Relaxed structures from a DFT study of Mn on W's site beside a vacancy of Se in free-standing monolayer 2H-WSe2

They can include metastable forms and reference structures, such as a clean host or a free molecule. Learned potentials proposed many of the starting structures, and made any amorphous part.

A slab (MnSe71W35, charge -1, net moment 4 μB), relaxed in r2SCAN+rVV10:
107
Lattice="19.7951 0 0 -9.8975 17.143 0 0 0 19" pbc="T T F"
Se 3.311 1.933 7.818
Se 16.483 1.932 7.818
Se -1.662 4.795 7.809
Se 1.662 4.793 7.811
Se -6.563 13.291 7.837
Se 6.562 13.291 7.837
Se 9.897 13.298 7.85
Se -8.186 16.118 7.775
Se 8.185 16.117 7.774
Se -4.925 16.181 7.842
Se 4.924 16.18 7.842
Se 6.599 1.917 7.881
Se 9.897 1.912 7.894
Se 13.196 1.917 7.881
Se 4.949 4.775 7.889
Se 8.247 4.764 7.899
Se 11.547 4.764 7.899
Se 14.846 4.775 7.889
Se -3.301 7.63 7.878
Se 0 7.633 7.877
Se 3.3 7.629 7.879
Se 6.596 7.616 7.893
Se 9.897 7.612 7.899
Se 13.198 7.616 7.893
Se -4.939 10.465 7.884
Se -1.646 10.482 7.878
Se 1.646 10.482 7.878
Se 4.938 10.464 7.884
Se 8.24 10.458 7.882
Se 11.554 10.458 7.882
Se -3.287 13.328 7.875
Se 0 13.337 7.88
Se 3.286 13.328 7.875
Se -1.644 16.197 7.879
Se 1.644 16.197 7.879
Se -0.001 1.725 8.176
Mn 9.896 16.718 9.335
W 3.334 0.039 9.473
W 6.591 -0.001 9.533
W 13.203 -0.001 9.534
W 16.46 0.037 9.473
W -1.678 2.95 9.461
W 1.676 2.947 9.462
W 4.927 2.859 9.532
W 14.867 2.858 9.531
W -3.274 5.727 9.54
W -0.001 5.697 9.514
W 3.274 5.727 9.541
W -1.653 8.58 9.542
W 1.652 8.579 9.542
W -6.586 11.425 9.541
W -3.293 11.428 9.545
W 0 11.433 9.546
W 3.292 11.427 9.545
W 6.586 11.425 9.541
W 9.897 11.417 9.532
W -8.203 14.235 9.487
W 8.202 14.235 9.486
W -4.953 14.278 9.522
W -1.647 14.291 9.543
W 1.647 14.291 9.543
W 4.952 14.278 9.522
W 9.897 0.003 9.55
W 8.242 2.857 9.558
W 11.552 2.857 9.558
W 6.594 5.717 9.559
W 9.897 5.711 9.565
W 13.2 5.717 9.559
W -4.943 8.568 9.554
W 4.942 8.568 9.554
W 8.243 8.566 9.558
W 11.551 8.566 9.558
Se -8.294 16.237 11.076
Se 8.293 16.236 11.076
Se 3.213 1.905 11.165
Se 6.57 1.903 11.205
Se 9.897 1.903 11.219
Se 13.224 1.903 11.205
Se 16.583 1.904 11.165
Se -1.616 4.747 11.203
Se 1.614 4.745 11.203
Se 4.926 4.758 11.203
Se 8.24 4.758 11.226
Se 11.554 4.758 11.226
Se 14.868 4.758 11.203
Se -3.288 7.618 11.214
Se -0.001 7.605 11.187
Se 3.287 7.617 11.214
Se 6.591 7.62 11.224
Se 9.897 7.62 11.224
Se 13.203 7.619 11.224
Se -4.943 10.479 11.212
Se -1.647 10.479 11.212
Se 1.646 10.479 11.212
Se 4.942 10.478 11.212
Se 8.246 10.483 11.208
Se 11.548 10.483 11.207
Se -6.596 13.339 11.201
Se -3.305 13.342 11.2
Se 0 13.34 11.209
Se 3.304 13.342 11.2
Se 6.595 13.339 11.2
Se 9.897 13.35 11.154
Se -4.979 16.198 11.176
Se -1.661 16.196 11.207
Se 1.66 16.196 11.207
Se 4.978 16.198 11.176

A slab (MnSe71W35, charge -1, net moment 6 μB), relaxed in r2SCAN+rVV10:
107
Lattice="19.7951 0 0 -9.8975 17.143 0 0 0 19" pbc="T T F"
Se 3.295 1.937 7.849
Se 1.667 4.807 7.825
Se -1.653 4.863 7.765
Se 9.899 13.278 7.838
Se -8.151 16.122 7.759
Se 8.164 16.125 7.802
Se -4.909 16.18 7.846
Se 4.876 16.155 7.814
Se 6.598 1.918 7.895
Se 9.899 1.911 7.907
Se 13.204 1.911 7.892
Se 16.531 1.912 7.867
Se 4.951 4.774 7.901
Se 8.249 4.761 7.913
Se 11.553 4.758 7.913
Se 14.856 4.767 7.891
Se -3.306 7.645 7.887
Se 3.306 7.634 7.889
Se 6.598 7.613 7.905
Se 9.9 7.605 7.908
Se 13.201 7.611 7.901
Se 0.008 7.659 7.88
Se 11.557 10.45 7.891
Se -4.941 10.472 7.89
Se -1.649 10.492 7.886
Se 1.645 10.491 7.887
Se 4.938 10.463 7.891
Se 8.24 10.45 7.892
Se -6.571 13.295 7.856
Se -3.289 13.332 7.887
Se -0.005 13.34 7.89
Se 3.279 13.322 7.887
Se 6.561 13.289 7.852
Se -1.645 16.198 7.893
Se 1.633 16.196 7.897
Se -0.014 1.761 8.15
Mn 9.936 16.659 9.339
W 3.352 0.018 9.479
W 4.927 2.861 9.545
W 14.876 2.856 9.535
W 1.645 2.97 9.474
W -1.613 3.085 9.45
W -3.267 5.732 9.541
W -0.002 5.725 9.515
W -1.651 8.592 9.548
W 6.582 11.417 9.549
W 9.9 11.413 9.54
W 8.233 14.208 9.493
W 11.557 14.229 9.493
W -4.951 14.289 9.534
W 4.936 14.288 9.532
W -3.305 17.141 9.548
W 3.306 17.133 9.546
W 6.49 17.075 9.481
W 9.891 0.005 9.566
W 11.559 2.849 9.57
W 8.244 2.856 9.572
W 3.278 5.734 9.554
W 6.595 5.716 9.572
W 9.901 5.708 9.577
W 13.213 5.712 9.566
W -4.948 8.578 9.562
W 1.658 8.593 9.551
W 4.946 8.571 9.565
W 8.248 8.561 9.568
W 11.553 8.559 9.567
W -6.587 11.42 9.55
W -3.298 11.431 9.556
W -0.003 11.439 9.557
W 3.293 11.425 9.556
W -1.649 14.292 9.557
W 1.64 14.286 9.556
Se 16.653 1.892 11.105
Se -8.28 16.244 11.094
Se 8.283 16.237 11.058
Se 3.195 1.911 11.162
Se 6.569 1.904 11.219
Se 9.901 1.904 11.235
Se 13.24 1.901 11.214
Se 14.885 4.75 11.209
Se -1.605 4.799 11.241
Se 1.61 4.769 11.213
Se 4.926 4.759 11.216
Se 8.244 4.758 11.238
Se 11.564 4.755 11.233
Se -3.29 7.626 11.215
Se 0.005 7.626 11.195
Se 3.29 7.625 11.226
Se 6.594 7.619 11.235
Se 9.901 7.615 11.236
Se 13.208 7.614 11.232
Se -4.946 10.482 11.225
Se -1.65 10.485 11.222
Se 1.645 10.486 11.224
Se 4.944 10.478 11.225
Se 8.247 10.477 11.215
Se 11.55 10.475 11.216
Se -6.608 13.342 11.199
Se -3.31 13.343 11.212
Se -0.005 13.34 11.225
Se 3.3 13.335 11.211
Se 6.597 13.336 11.199
Se 9.899 13.331 11.18
Se -4.971 16.198 11.197
Se -1.662 16.196 11.223
Se 1.652 16.195 11.218
Se 4.939 16.173 11.228

A slab (MnSe71W35, charge -1, net moment 4 μB), relaxed in HSE06:
107
Lattice="19.7233 0 0 -9.8616 17.0809 0 0 0 19" pbc="T T F"
Se 3.301 1.908 7.806
Se 16.422 1.908 7.807
Se -1.672 4.808 7.784
Se 1.671 4.808 7.784
Se -6.55 13.245 7.847
Se 6.549 13.245 7.847
Se -8.163 16.052 7.786
Se -4.904 16.112 7.835
Se 4.903 16.112 7.835
Se 8.162 16.052 7.786
Se 6.576 1.907 7.868
Se 9.862 1.903 7.883
Se 13.148 1.906 7.868
Se 8.219 4.746 7.89
Se 11.505 4.746 7.89
Se 4.935 4.756 7.872
Se 14.788 4.756 7.872
Se -3.295 7.612 7.869
Se 0 7.621 7.859
Se 3.294 7.612 7.869
Se 6.574 7.589 7.888
Se 9.862 7.583 7.896
Se 13.149 7.589 7.888
Se -4.926 10.43 7.882
Se -1.643 10.449 7.872
Se 1.642 10.449 7.872
Se 4.925 10.43 7.882
Se 8.212 10.416 7.887
Se 11.511 10.416 7.887
Se 9.861 13.234 7.858
Se -3.278 13.278 7.872
Se 0 13.288 7.873
Se 3.278 13.278 7.872
Se -1.637 16.134 7.871
Se 1.637 16.134 7.871
Se 0 1.805 8.063
W -1.652 2.952 9.404
W 1.652 2.952 9.404
Mn 9.861 16.704 9.394
W 3.324 0.013 9.462
W 9.861 0.002 9.537
W 16.399 0.013 9.462
W 4.909 2.849 9.511
W 8.212 2.845 9.543
W 11.511 2.845 9.543
W 14.815 2.849 9.511
W -3.271 5.712 9.522
W 0 5.692 9.487
W 3.27 5.712 9.522
W 6.569 5.693 9.546
W 13.154 5.693 9.546
W -4.927 8.538 9.546
W 4.926 8.538 9.546
W -1.646 8.551 9.528
W 1.646 8.551 9.528
W -6.561 11.378 9.542
W -3.283 11.385 9.539
W 0 11.392 9.536
W 3.282 11.385 9.539
W 6.561 11.378 9.542
W 9.862 11.366 9.54
W -4.931 14.227 9.52
W -1.641 14.237 9.534
W 1.641 14.237 9.534
W 4.931 14.227 9.52
W 8.194 14.159 9.501
W 11.529 14.159 9.501
W -3.292 17.079 9.521
W 3.292 17.079 9.521
W 9.862 5.687 9.555
W 8.214 8.529 9.554
W 11.509 8.529 9.554
Se 3.182 1.906 11.124
Se 16.541 1.906 11.124
Se -8.239 16.163 11.097
Se 8.239 16.163 11.097
Se 6.542 1.896 11.185
Se 9.861 1.896 11.202
Se 13.181 1.896 11.185
Se -1.609 4.732 11.164
Se 1.609 4.732 11.164
Se 4.906 4.736 11.183
Se 8.209 4.737 11.209
Se 11.514 4.737 11.209
Se 14.817 4.736 11.183
Se -3.274 7.59 11.198
Se 0 7.578 11.168
Se 3.274 7.59 11.198
Se 6.565 7.585 11.212
Se 9.862 7.584 11.216
Se 13.158 7.585 11.212
Se -4.923 10.437 11.206
Se -1.639 10.439 11.199
Se 1.639 10.439 11.199
Se 4.922 10.437 11.206
Se 8.213 10.433 11.206
Se 11.51 10.433 11.206
Se -6.568 13.283 11.198
Se -3.29 13.291 11.191
Se 0 13.291 11.197
Se 3.289 13.291 11.191
Se 6.567 13.283 11.198
Se 9.861 13.277 11.175
Se -4.953 16.141 11.167
Se -1.653 16.138 11.192
Se 1.653 16.138 11.192
Se 4.952 16.141 11.167

A slab (MnSe71W35, charge -1, net moment 2 μB), relaxed in HSE06:
107
Lattice="19.7233 0 0 -9.8616 17.0809 0 0 0 19" pbc="T T F"
Se 0 1.77 7.838
Se 3.292 1.925 7.805
Se 16.43 1.925 7.805
Se -1.655 4.744 7.798
Se 1.654 4.744 7.798
Se 0 7.602 7.845
Se -6.538 13.253 7.836
Se 6.538 13.253 7.836
Se -8.17 16.085 7.791
Se -4.908 16.124 7.834
Se 4.908 16.124 7.834
Se 8.17 16.085 7.792
Se 6.576 1.906 7.867
Se 9.861 1.904 7.885
Se 13.147 1.906 7.867
Se 8.219 4.747 7.889
Se 11.504 4.747 7.889
Se 4.938 4.752 7.867
Se 14.785 4.752 7.867
Se -3.289 7.586 7.866
Se 3.288 7.586 7.866
Se 6.575 7.59 7.884
Se 9.861 7.589 7.893
Se 13.148 7.59 7.884
Se -4.924 10.425 7.878
Se -1.643 10.438 7.866
Se 1.642 10.438 7.866
Se 4.924 10.425 7.878
Se 8.215 10.431 7.878
Se 11.508 10.431 7.878
Se -3.274 13.279 7.867
Se 0 13.284 7.871
Se 3.274 13.279 7.867
Se 9.861 13.286 7.861
Se -1.637 16.135 7.869
Se 1.637 16.135 7.869
W -1.578 2.853 9.406
W 1.577 2.854 9.406
Mn 9.862 16.879 9.359
W 3.318 0.044 9.462
W 9.862 0 9.537
W 16.405 0.045 9.462
W 8.21 2.846 9.544
W 11.513 2.846 9.544
W 4.91 2.852 9.509
W 14.813 2.852 9.509
W -3.267 5.677 9.514
W 0 5.674 9.474
W 3.266 5.677 9.514
W 6.569 5.695 9.543
W 13.153 5.695 9.543
W -4.922 8.529 9.54
W -1.641 8.534 9.52
W 1.641 8.535 9.52
W 4.922 8.53 9.54
W 8.214 8.542 9.548
W 11.509 8.542 9.548
W -6.567 11.386 9.533
W -3.28 11.384 9.532
W 0 11.384 9.53
W 3.28 11.384 9.532
W 6.567 11.386 9.533
W 9.862 11.39 9.527
W -8.158 14.223 9.486
W -4.929 14.229 9.514
W -1.641 14.236 9.531
W 1.641 14.237 9.531
W 4.929 14.229 9.514
W 8.158 14.223 9.486
W -3.291 17.079 9.52
W 3.291 17.079 9.52
W 9.861 5.691 9.553
Se 3.175 1.918 11.124
Se 16.547 1.918 11.125
Se -1.583 4.672 11.143
Se 1.582 4.672 11.143
Se 9.862 13.334 11.139
Se -8.259 16.202 11.066
Se 8.26 16.203 11.066
Se 6.541 1.895 11.185
Se 9.861 1.896 11.201
Se 13.182 1.895 11.185
Se 4.905 4.734 11.184
Se 8.209 4.741 11.208
Se 11.514 4.741 11.208
Se 14.818 4.734 11.184
Se -3.266 7.564 11.186
Se 0 7.556 11.161
Se 3.266 7.564 11.186
Se 6.565 7.59 11.207
Se 9.861 7.594 11.209
Se 13.158 7.59 11.207
Se -4.923 10.434 11.195
Se -1.64 10.427 11.19
Se 1.639 10.427 11.19
Se 4.923 10.434 11.194
Se 8.219 10.452 11.197
Se 11.504 10.452 11.197
Se -6.565 13.296 11.189
Se -3.289 13.29 11.186
Se 0 13.284 11.191
Se 3.289 13.29 11.186
Se 6.565 13.296 11.189
Se -4.957 16.146 11.162
Se -1.653 16.135 11.191
Se 1.653 16.135 11.191
Se 4.958 16.147 11.162

A slab (MnSe71W35, charge -2, net moment 3 μB), relaxed in r2SCAN+rVV10:
107
Lattice="19.7951 0 0 -9.8975 17.143 0 0 0 19" pbc="T T F"
Se 0 1.853 7.77
Se 3.286 1.927 7.808
Se 16.508 1.927 7.809
Se -1.662 4.788 7.793
Se 1.661 4.788 7.793
Se 0 7.65 7.848
Se -8.263 16.153 7.821
Se -4.949 16.186 7.843
Se 4.949 16.185 7.845
Se 8.262 16.153 7.822
Se 6.59 1.913 7.876
Se 9.897 1.912 7.895
Se 13.204 1.913 7.878
Se 4.95 4.77 7.872
Se 8.247 4.763 7.901
Se 11.548 4.763 7.902
Se 14.845 4.77 7.873
Se -3.302 7.628 7.872
Se 3.301 7.628 7.872
Se 6.596 7.619 7.898
Se 9.897 7.615 7.907
Se 13.198 7.619 7.898
Se -4.948 10.474 7.89
Se -1.651 10.49 7.877
Se 1.651 10.49 7.877
Se 4.948 10.475 7.891
Se 8.243 10.465 7.898
Se 11.551 10.465 7.898
Se -6.585 13.318 7.851
Se -3.296 13.336 7.88
Se 0 13.342 7.881
Se 3.296 13.336 7.881
Se 6.585 13.318 7.852
Se 9.897 13.299 7.864
Se -1.65 16.198 7.881
Se 1.65 16.198 7.882
Mn 0 0.004 9.376
W -1.556 2.885 9.394
W 1.556 2.885 9.393
W 3.299 0.034 9.469
W 6.579 0 9.531
W 9.897 0.004 9.55
W 13.215 0 9.532
W 16.496 0.034 9.47
W 4.912 2.862 9.515
W 14.882 2.862 9.517
W -3.277 5.71 9.52
W 0 5.715 9.474
W 3.276 5.711 9.519
W -1.646 8.578 9.53
W 1.646 8.578 9.53
W -3.297 11.432 9.547
W 0 11.437 9.543
W 3.296 11.432 9.548
W 8.238 14.233 9.511
W 11.556 14.233 9.51
W -4.959 14.291 9.528
W -1.65 14.293 9.544
W 1.649 14.293 9.545
W 4.959 14.291 9.53
W 8.236 2.854 9.556
W 11.558 2.854 9.557
W 6.586 5.713 9.555
W 9.897 5.71 9.568
W 13.208 5.713 9.556
W -4.938 8.569 9.554
W 4.937 8.569 9.554
W 8.242 8.566 9.566
W 11.552 8.566 9.566
W -6.589 11.44 9.552
W 6.589 11.44 9.553
W 9.897 11.423 9.552
Se 3.153 1.924 11.122
Se 16.642 1.925 11.123
Se -1.583 4.698 11.147
Se 1.583 4.698 11.146
Se -8.345 16.278 11.054
Se 8.344 16.278 11.055
Se 6.55 1.903 11.197
Se 9.897 1.904 11.216
Se 13.245 1.904 11.198
Se 4.911 4.749 11.195
Se 14.884 4.75 11.196
Se 8.234 4.755 11.223
Se 11.56 4.755 11.223
Se -3.275 7.6 11.201
Se 0 7.595 11.173
Se 3.274 7.6 11.201
Se 6.583 7.614 11.223
Se 9.897 7.617 11.23
Se 13.212 7.615 11.223
Se -4.942 10.479 11.214
Se -1.646 10.475 11.205
Se 1.645 10.475 11.206
Se 4.942 10.479 11.215
Se 8.242 10.482 11.219
Se 11.553 10.482 11.219
Se -3.309 13.347 11.202
Se -0.001 13.341 11.209
Se 3.308 13.347 11.203
Se 9.898 13.345 11.193
Se -6.603 13.357 11.212
Se 6.603 13.357 11.213
Se -5 16.214 11.175
Se -1.667 16.2 11.204
Se 1.666 16.2 11.205
Se 5 16.214 11.176

A slab (MnSe71W35, charge -2, net moment 5 μB), relaxed in r2SCAN+rVV10:
107
Lattice="19.7951 0 0 -9.8975 17.143 0 0 0 19" pbc="T T F"
Se 3.292 1.932 7.825
Se 16.501 1.932 7.824
Se -1.661 4.81 7.798
Se 1.661 4.809 7.8
Se -6.565 13.295 7.842
Se 6.564 13.295 7.843
Se 9.897 13.297 7.849
Se -8.166 16.123 7.773
Se 8.167 16.122 7.773
Se -4.908 16.173 7.831
Se 4.909 16.174 7.832
Se 6.596 1.913 7.883
Se 9.897 1.911 7.9
Se 13.197 1.913 7.883
Se 4.946 4.772 7.887
Se 8.246 4.762 7.904
Se 11.549 4.762 7.904
Se 14.848 4.772 7.887
Se -3.302 7.633 7.88
Se 3.301 7.632 7.88
Se 6.595 7.616 7.898
Se 9.897 7.611 7.904
Se 13.199 7.616 7.897
Se 0 7.651 7.868
Se -4.94 10.467 7.887
Se -1.647 10.488 7.879
Se 1.647 10.488 7.879
Se 4.939 10.467 7.887
Se 8.241 10.458 7.887
Se 11.554 10.458 7.887
Se -3.285 13.328 7.88
Se 0 13.338 7.883
Se 3.284 13.328 7.88
Se -1.641 16.194 7.884
Se 1.641 16.194 7.884
Se -0.001 1.798 8.032
Mn 9.897 16.723 9.346
W -1.63 2.964 9.438
W 1.627 2.961 9.438
W 3.359 0.016 9.464
W 16.438 0.017 9.465
W 4.92 2.856 9.526
W 14.873 2.856 9.526
W -3.27 5.727 9.537
W -0.001 5.717 9.499
W 3.27 5.726 9.538
W -1.652 8.586 9.54
W 1.651 8.585 9.541
W -6.584 11.426 9.545
W -3.292 11.428 9.549
W 0 11.435 9.548
W 3.292 11.429 9.549
W 6.583 11.426 9.545
W 9.897 11.42 9.537
W -8.213 14.225 9.491
W 8.212 14.225 9.491
W -4.947 14.283 9.525
W -1.645 14.289 9.547
W 1.644 14.289 9.547
W 4.947 14.283 9.525
W -3.305 17.135 9.536
W 3.304 17.136 9.536
W 9.897 0.001 9.555
W 8.239 2.854 9.561
W 11.555 2.854 9.561
W 6.59 5.715 9.561
W 9.897 5.709 9.569
W 13.204 5.716 9.56
W -4.942 8.571 9.556
W 4.941 8.57 9.557
W 8.242 8.565 9.562
W 11.552 8.565 9.562
Se 3.177 1.911 11.133
Se 16.616 1.911 11.133
Se -8.283 16.245 11.071
Se 8.283 16.245 11.072
Se 6.561 1.901 11.204
Se 9.897 1.903 11.222
Se 13.232 1.901 11.204
Se -1.601 4.75 11.193
Se 1.6 4.749 11.192
Se 4.918 4.752 11.201
Se 8.237 4.756 11.226
Se 11.558 4.756 11.226
Se 14.877 4.752 11.2
Se -3.284 7.616 11.212
Se -0.001 7.611 11.184
Se 3.283 7.616 11.212
Se 6.588 7.617 11.225
Se 9.897 7.619 11.227
Se 13.206 7.617 11.225
Se -4.942 10.479 11.216
Se -1.646 10.48 11.214
Se 1.646 10.48 11.214
Se 4.942 10.479 11.216
Se 8.246 10.483 11.21
Se 11.549 10.483 11.21
Se -6.596 13.341 11.201
Se -3.304 13.341 11.203
Se 0 13.338 11.214
Se 3.304 13.342 11.203
Se 6.596 13.341 11.201
Se 9.897 13.348 11.166
Se -4.972 16.196 11.186
Se -1.659 16.195 11.211
Se 1.659 16.195 11.211
Se 4.972 16.197 11.186

A slab (MnSe71W35, charge -2, net moment 5 μB), relaxed in r2SCAN+rVV10:
107
Lattice="19.7951 0 0 -9.8975 17.143 0 0 0 19" pbc="T T F"
Se -0.001 1.913 7.719
Se 3.296 1.923 7.849
Se -1.67 4.787 7.824
Se 1.668 4.787 7.823
Se 6.597 1.912 7.923
Se 9.898 1.913 7.945
Se 13.198 1.912 7.924
Se 16.499 1.923 7.851
Se 4.956 4.769 7.915
Se 8.249 4.766 7.947
Se 11.545 4.766 7.947
Se 14.838 4.769 7.916
Se -3.303 7.625 7.91
Se 0 7.646 7.883
Se 3.303 7.625 7.91
Se 6.601 7.623 7.942
Se 13.194 7.623 7.942
Se -4.941 10.466 7.937
Se -1.649 10.485 7.917
Se 1.649 10.485 7.917
Se 4.94 10.466 7.937
Se 8.248 10.48 7.945
Se 11.546 10.48 7.945
Se -6.549 13.295 7.889
Se -3.284 13.332 7.926
Se 0 13.337 7.927
Se 3.284 13.332 7.926
Se 6.549 13.296 7.89
Se -8.213 16.136 7.871
Se 8.214 16.137 7.873
Se -4.933 16.186 7.904
Se -1.643 16.195 7.925
Se 1.643 16.195 7.926
Se 4.933 16.187 7.906
Se 9.897 7.623 7.956
Se 9.897 13.37 7.959
W -1.553 2.878 9.424
W 1.552 2.877 9.423
W 3.3 0.037 9.519
W 16.494 0.037 9.521
Mn 0 0.314 9.484
W 0 5.707 9.502
W 6.601 0 9.58
W 9.897 0 9.599
W 13.193 0 9.582
W 4.916 2.861 9.561
W 8.236 2.858 9.604
W 11.558 2.858 9.604
W 14.879 2.861 9.562
W -3.279 5.709 9.557
W 3.278 5.709 9.556
W 6.59 5.716 9.6
W 9.897 5.714 9.615
W 13.205 5.716 9.601
W -4.935 8.561 9.598
W -1.647 8.571 9.569
W 1.646 8.571 9.569
W 4.935 8.56 9.597
W 8.242 8.578 9.613
W 11.553 8.578 9.613
W -6.582 11.428 9.601
W -3.288 11.428 9.593
W 0 11.428 9.587
W 3.287 11.428 9.593
W 6.581 11.428 9.601
W 9.897 11.439 9.602
W -8.138 14.258 9.569
W -4.944 14.275 9.579
W -1.644 14.291 9.592
W 1.643 14.291 9.592
W 4.943 14.275 9.58
W 8.138 14.258 9.57
Se -8.279 16.237 11.14
Se 8.279 16.237 11.141
Se 3.152 1.927 11.165
Se 6.553 1.906 11.245
Se 13.241 1.906 11.246
Se 16.643 1.928 11.166
Se -1.581 4.688 11.175
Se 1.58 4.688 11.174
Se 4.911 4.751 11.236
Se 14.883 4.751 11.237
Se -3.271 7.592 11.243
Se 0 7.582 11.207
Se 3.271 7.591 11.242
Se -1.642 10.464 11.249
Se 1.642 10.463 11.249
Se 9.898 13.404 11.205
Se -4.981 16.215 11.215
Se 4.98 16.215 11.217
Se 9.897 1.906 11.263
Se 8.235 4.759 11.27
Se 11.559 4.759 11.27
Se 6.584 7.617 11.269
Se 9.897 7.624 11.274
Se 13.21 7.617 11.269
Se -4.932 10.467 11.259
Se 4.931 10.466 11.259
Se 8.245 10.493 11.269
Se 11.549 10.493 11.269
Se -6.559 13.327 11.28
Se -3.293 13.34 11.252
Se 0 13.331 11.255
Se 3.293 13.339 11.253
Se 6.559 13.326 11.281
Se -1.659 16.196 11.257
Se 1.658 16.196 11.258

A slab (MnSe71W35, charge -2, net moment 3 μB), relaxed in HSE06:
107
Lattice="19.7233 0 0 -9.8616 17.0809 0 0 0 19" pbc="T T F"
Se 0 1.87 7.775
Se 3.274 1.916 7.813
Se 16.449 1.915 7.813
Se -1.66 4.788 7.784
Se 1.66 4.789 7.784
Se 0 7.633 7.844
Se -8.207 16.076 7.811
Se -4.922 16.121 7.844
Se 4.922 16.121 7.844
Se 8.207 16.077 7.813
Se 6.567 1.904 7.878
Se 9.861 1.903 7.897
Se 13.156 1.904 7.878
Se 8.217 4.743 7.903
Se 11.506 4.743 7.903
Se 4.932 4.752 7.873
Se 14.791 4.752 7.873
Se -3.292 7.604 7.873
Se 3.291 7.604 7.873
Se 6.573 7.588 7.899
Se 9.861 7.583 7.908
Se 13.15 7.588 7.899
Se -4.928 10.433 7.891
Se 4.928 10.434 7.891
Se 8.212 10.42 7.899
Se 11.511 10.42 7.899
Se -1.645 10.455 7.877
Se 1.645 10.455 7.877
Se 9.861 13.24 7.866
Se -6.559 13.26 7.856
Se -3.283 13.285 7.883
Se 0 13.294 7.883
Se 3.282 13.285 7.883
Se 6.558 13.26 7.856
Se -1.642 16.137 7.884
Se 1.642 16.137 7.884
W -1.552 2.903 9.382
W 1.552 2.903 9.382
Mn 9.864 17.01 9.392
W 3.299 0.022 9.468
W 9.861 0.003 9.549
W 16.423 0.021 9.469
W 4.896 2.851 9.512
W 14.828 2.851 9.512
W -3.265 5.694 9.517
W 0 5.706 9.465
W 3.265 5.694 9.517
W -1.641 8.55 9.526
W 1.641 8.55 9.527
W -3.284 11.389 9.546
W 0 11.396 9.541
W 3.284 11.389 9.546
W 9.862 11.371 9.55
W -4.938 14.235 9.528
W -1.643 14.24 9.544
W 1.643 14.24 9.544
W 4.937 14.235 9.528
W 8.208 14.169 9.508
W 11.514 14.169 9.509
W -3.303 17.079 9.531
W 3.302 17.078 9.531
W 8.206 2.842 9.554
W 11.517 2.841 9.554
W 6.562 5.69 9.553
W 9.862 5.686 9.566
W 13.161 5.69 9.553
W -4.921 8.537 9.552
W 4.921 8.537 9.552
W 8.212 8.53 9.564
W 11.511 8.529 9.564
W -6.563 11.388 9.55
W 6.563 11.388 9.551
Se 3.137 1.92 11.106
Se 16.586 1.92 11.106
Se -1.575 4.695 11.14
Se 1.575 4.695 11.14
Se -8.289 16.193 11.072
Se 8.29 16.194 11.07
Se 6.526 1.896 11.192
Se 9.861 1.896 11.211
Se 13.197 1.896 11.191
Se 4.892 4.731 11.188
Se 8.204 4.735 11.217
Se 11.519 4.735 11.217
Se 14.831 4.731 11.188
Se -3.263 7.574 11.194
Se 0 7.572 11.165
Se 3.263 7.574 11.194
Se 6.559 7.583 11.218
Se 9.862 7.585 11.225
Se 13.165 7.583 11.218
Se -4.923 10.437 11.211
Se -1.64 10.437 11.2
Se 1.639 10.437 11.2
Se 4.922 10.438 11.211
Se 8.211 10.437 11.214
Se 11.512 10.436 11.214
Se -6.576 13.298 11.205
Se -3.295 13.296 11.199
Se 0 13.292 11.205
Se 3.295 13.296 11.199
Se 6.576 13.298 11.205
Se 9.861 13.283 11.187
Se -1.659 16.14 11.2
Se 1.658 16.14 11.2
Se 4.973 16.15 11.174
Se -4.973 16.15 11.174

A slab (MnSe71W35, charge -2, net moment 5 μB), relaxed in HSE06:
107
Lattice="19.7233 0 0 -9.8616 17.0809 0 0 0 19" pbc="T T F"
Se 0 1.921 7.734
Se 3.287 1.913 7.847
Se 16.437 1.913 7.847
Se -1.667 4.782 7.813
Se 1.667 4.782 7.812
Se 6.574 1.905 7.916
Se 9.862 1.906 7.936
Se 13.149 1.905 7.917
Se 8.22 4.748 7.938
Se 11.504 4.748 7.939
Se 4.939 4.752 7.909
Se 14.784 4.752 7.909
Se -3.292 7.599 7.904
Se 0 7.625 7.875
Se 3.292 7.599 7.903
Se 6.577 7.594 7.934
Se 9.862 7.594 7.948
Se 13.146 7.594 7.934
Se -4.921 10.426 7.93
Se -1.643 10.448 7.91
Se 1.643 10.448 7.91
Se 4.921 10.426 7.93
Se 8.218 10.44 7.938
Se 11.505 10.44 7.938
Se -6.522 13.241 7.887
Se 6.522 13.241 7.887
Se -3.271 13.282 7.919
Se 0 13.288 7.919
Se 3.271 13.282 7.919
Se -8.161 16.061 7.862
Se -4.908 16.125 7.899
Se -1.635 16.135 7.917
Se 1.635 16.135 7.917
Se 4.908 16.125 7.899
Se 8.16 16.061 7.861
Se 9.861 13.317 7.955
W -1.557 2.889 9.411
W 1.557 2.89 9.411
W 3.302 0.033 9.514
W 16.421 0.032 9.514
Mn -0.001 0.26 9.503
W -3.267 5.691 9.548
W 0 5.693 9.491
W 3.267 5.691 9.547
W 6.582 -0.001 9.571
W 9.862 0 9.587
W 13.141 -0.001 9.571
W 8.208 2.848 9.592
W 11.515 2.848 9.592
W 4.9 2.852 9.551
W 14.823 2.852 9.551
W 6.567 5.696 9.589
W 9.862 5.693 9.603
W 13.156 5.696 9.589
W -4.918 8.53 9.587
W -1.641 8.543 9.558
W 1.641 8.543 9.558
W 4.918 8.53 9.587
W 8.212 8.544 9.602
W 11.511 8.544 9.602
W -6.556 11.38 9.591
W -3.275 11.385 9.582
W 0 11.386 9.576
W 3.275 11.385 9.582
W 6.555 11.38 9.591
W 9.862 11.392 9.593
W -8.108 14.197 9.562
W -4.92 14.221 9.571
W -1.637 14.238 9.581
W 1.637 14.238 9.581
W 4.92 14.22 9.571
W 8.108 14.198 9.562
Se 3.144 1.924 11.149
Se 16.58 1.924 11.149
Se 6.532 1.899 11.231
Se 9.862 1.899 11.248
Se 13.191 1.899 11.231
Se -1.575 4.683 11.164
Se 1.575 4.683 11.164
Se 4.895 4.735 11.223
Se 14.828 4.735 11.223
Se -3.26 7.567 11.228
Se 0 7.559 11.193
Se 3.26 7.566 11.228
Se -4.912 10.426 11.247
Se -1.636 10.426 11.236
Se 1.636 10.426 11.236
Se 4.911 10.426 11.247
Se -3.278 13.289 11.24
Se 0 13.283 11.241
Se 3.278 13.289 11.24
Se 9.861 13.347 11.193
Se -1.649 16.137 11.243
Se 1.649 16.137 11.243
Se -8.216 16.154 11.152
Se -4.952 16.154 11.205
Se 4.952 16.154 11.205
Se 8.215 16.154 11.153
Se 8.206 4.742 11.255
Se 11.517 4.742 11.255
Se 6.561 7.588 11.255
Se 9.862 7.594 11.26
Se 13.162 7.588 11.255
Se 8.215 10.451 11.255
Se 11.508 10.451 11.256
Se -6.531 13.271 11.266
Se 6.53 13.27 11.266
